Relaxed point defects in PtB (R-3m)

Each is one defect in a periodic cell, named by the atoms that it adds and removes. Nearby atoms may have rearranged, and its site needn't be the most stable one. Unless it was free, the lattice is the bulk crystal's, which may come from another functional.

One interstitial C atom (B32CPt32), relaxed in PBEsol with the lattice free:
65
Lattice="-6.1782 -3.567 -5.6084 0 -7.1339 5.6084 -6.1782 3.567 5.6084" pbc="T T T"
Pt -4.59 -2.653 -3.973
Pt -6.193 -3.579 -1.668
B -6.163 -7.133 -0.542
B -7.721 -4.461 -0.47
B -4.628 -4.475 -0.542
B -9.255 -1.776 -0.542
B -6.187 -1.776 -0.542
B -3.13 -1.811 -0.473
B -6.112 -8.877 0.47
B -4.611 -6.257 0.477
B -7.721 -6.23 0.461
B -9.253 -3.576 0.461
B -6.189 -3.576 0.461
B -3.092 -3.647 0.47
B -10.741 -0.859 0.47
B -7.721 -0.87 0.477
B -4.701 -0.859 0.47
B -1.543 -0.894 0.599
Pt -9.262 -7.105 1.606
Pt -6.18 -7.105 1.606
Pt -10.782 -4.474 1.606
Pt -7.721 -4.461 1.64
Pt -4.66 -4.474 1.606
Pt -1.543 -4.509 1.636
Pt -9.24 -1.804 1.606
Pt -6.202 -1.804 1.606
Pt -4.674 0.914 1.636
Pt -7.721 -9.604 1.675
Pt -3.081 -7.14 1.659
Pt -12.175 -1.889 1.675
Pt -3.267 -1.889 1.675
Pt -7.721 0.897 1.659
C -1.543 -0.894 2.256
Pt -1.543 -2.658 3.94
Pt -3.07 -0.012 3.94
Pt -7.721 -7.974 3.965
Pt -4.614 -8.024 3.96
Pt -3.082 -5.37 3.96
Pt -9.26 -5.349 3.962
Pt -6.182 -5.349 3.962
Pt -10.763 -2.705 3.965
Pt -7.721 -2.684 3.962
Pt -4.679 -2.705 3.965
Pt -9.254 0.011 3.96
Pt -6.188 0.011 3.96
B -10.805 -6.241 5.109
B -7.721 -6.225 5.134
B -4.637 -6.241 5.109
B -1.543 -6.195 5.135
B -9.248 -3.579 5.134
B -6.194 -3.579 5.134
B -3.101 -3.566 5.067
B -7.721 -0.9 5.109
B -4.636 -0.908 5.067
B -6.133 1.756 5.135
B -9.238 -5.337 6.089
B -6.204 -5.337 6.089
B -3.152 -5.31 6.079
B -7.721 -2.71 6.089
B -4.653 -2.69 6.085
B -6.172 -0.08 6.079
Pt -6.183 -3.573 7.268
Pt -4.65 -4.457 9.569
Pt -6.182 -1.803 9.569
Pt -7.721 -4.461 9.691
